Computed properties of La4PS3 (I4/mmm)

This crystal was derived from La4PSe3 (I4/mmm; itself a constructed crystal) by replacing Se by S.

Method
Structure relaxed by r2SCAN in our DFT code. Relaxed separately: the hybrid HSE06 (our DFT code), PBEsol (our DFT code) and the machine-learned potential SevenNet-l3i5.

Computing times, on virtual CPUs of a shared AMD EPYC server
Method | k-points | One run
r2SCAN (our DFT code) | 9×9×9 | 76 s on 1 CPU
PBEsol (our DFT code) | 9×9×9 | 50 s on 1 CPU
r2SCAN+D3(BJ)-ATM (our DFT code) | 9×9×9 | 43 s on 1 CPU
HSE12s (our DFT code) | 7×7×7 | 38 s on 8 CPUs
HSE06 (our DFT code) | 7×7×7 | 36 s on 8 CPUs
SevenNet-l3i5 | n/a | under 1 s on 1 CPU
One run is the wall time to compute the 8-atom cell from scratch, at fixed geometry with those k-points, plus any analysis of its bands, orbitals and charges, which differs between methods.

The formation energy's elemental references include orthorhombic P and the S8 molecule. HSE06 tends to make a metal's bands too wide and its moments too large, so a GGA is often nearer to measurement. The density of states is a broadened average over interpolated bands, and can be 20% or more from the value at the Fermi level itself.

Structure
The crystal is tetragonal (I4/mmm). Its primitive cell in fractional coordinates:
a, b, c = 7.268, 7.268, 7.268 Å; α, β, γ = 131.81°, 131.81°, 70.52°
P 0 0 0
S 0.5 0.5 0
S 0.75 0.25 0.5
S 0.25 0.75 0.5
La 0.5 0 0.5
La 0 0.5 0.5
La 0.247 0.247 0
La 0.753 0.753 0

Properties
Property | r2SCAN | HSE06 | PBEsol | SevenNet-l3i5
Formation energy (eV/atom) | −2.337 | −2.264 | −2.114 | −2.074
Volume per atom (Å³) | 26.12 | 25.73 | 25.02 | 26.02
Bulk modulus (GPa) | 82 | 85 | 87 | 79
Density of states within 0.4 eV of E_F (states/eV per atom) | 0.47 | 0.37 | 0.48 | n/a
Shear modulus (GPa) | 46 | 49 | 46 | 34
Debye temperature from elasticity (K) | 325 | 333 | 324 | 280

It has no band gap in r2SCAN, and the states at the Fermi level are mainly La d. It has none in HSE12s or HSE06 either. PBEsol+D3 in the program GPAW has no result, as it didn't converge within the allowed steps.

Stability
At 0 K, PBEsol finds no imaginary vibration at the zone centre.